Relaxed point defects in GdYO2 (P63/mmc)

Each is one defect in a periodic cell, named by the atoms that it adds and removes. Nearby atoms may have rearranged, and its site needn't be the most stable one. Unless it was free, the lattice is the bulk crystal's, which may come from another functional.

One interstitial S atom (Gd16O32SY16, net moment 0.4 μB), relaxed in r2SCAN with the lattice free:
65
Lattice="-7.2309 -6.2838 0 -14.4618 0 0 7.2309 12.5676 -13.0203" pbc="T T T"
Y 0.002 6.273 -12.782
O -10.857 8.368 -12.014
O -7.228 8.376 -12.023
O -3.6 8.368 -12.014
O 0.002 8.503 -12.001
O -5.304 11.44 -12.001
O 5.308 11.44 -12.001
O -1.788 11.554 -12.022
O 1.793 11.554 -12.022
Gd -12.268 4.964 -9.786
Gd -2.189 4.964 -9.786
Gd -8.984 5.383 -9.786
Gd -5.473 5.383 -9.786
S 0.002 6.247 -9.786
Gd -3.525 8.273 -9.786
Gd 3.53 8.273 -9.786
Gd -7.228 8.403 -9.786
Gd 0.002 8.77 -9.786
O -10.831 2.084 -7.559
O -3.626 2.084 -7.559
O -7.228 2.219 -7.571
O -12.534 5.156 -7.572
O -1.923 5.156 -7.572
O -9.019 5.27 -7.551
O -5.438 5.27 -7.551
O -14.459 2.092 -7.549
Y 0.002 6.273 -6.79
Y -14.459 0.012 -6.481
Y -10.845 -0.004 -6.497
Y -3.612 -0.004 -6.497
Y -12.642 3.128 -6.507
Y -1.815 3.128 -6.507
Y -9.028 3.159 -6.517
Y -5.429 3.159 -6.517
O -8.979 1.018 -5.563
O -5.478 1.018 -5.563
O 0.002 4.248 -5.567
O -16.274 1.048 -5.462
O -12.644 1.048 -5.462
O -10.824 4.181 -5.49
O -7.228 4.212 -5.46
O -3.632 4.181 -5.49
Gd -18.075 -2.102 -3.276
Gd -10.844 -2.102 -3.276
Gd -7.228 -2.058 -3.325
Gd -9.014 1.046 -3.323
Gd -5.443 1.046 -3.323
Gd -14.459 -2.058 -3.227
Gd -12.674 1.046 -3.229
Gd -1.783 1.046 -3.229
O -10.825 -2.102 -1.062
O -7.229 -2.072 -1.093
O -3.633 -2.102 -1.062
O -9.043 1.048 -1.09
O -5.414 1.048 -1.09
O -19.94 -5.265 -0.989
O -8.979 -5.265 -0.989
O -14.459 -2.036 -0.985
Y -10.843 -0.004 -0.056
Y -7.229 0.012 -0.071
Y -3.614 -0.004 -0.056
Y -16.277 -3.156 -0.046
Y -12.642 -3.156 -0.045
Y -9.028 -3.125 -0.035
Y -5.429 -3.125 -0.035
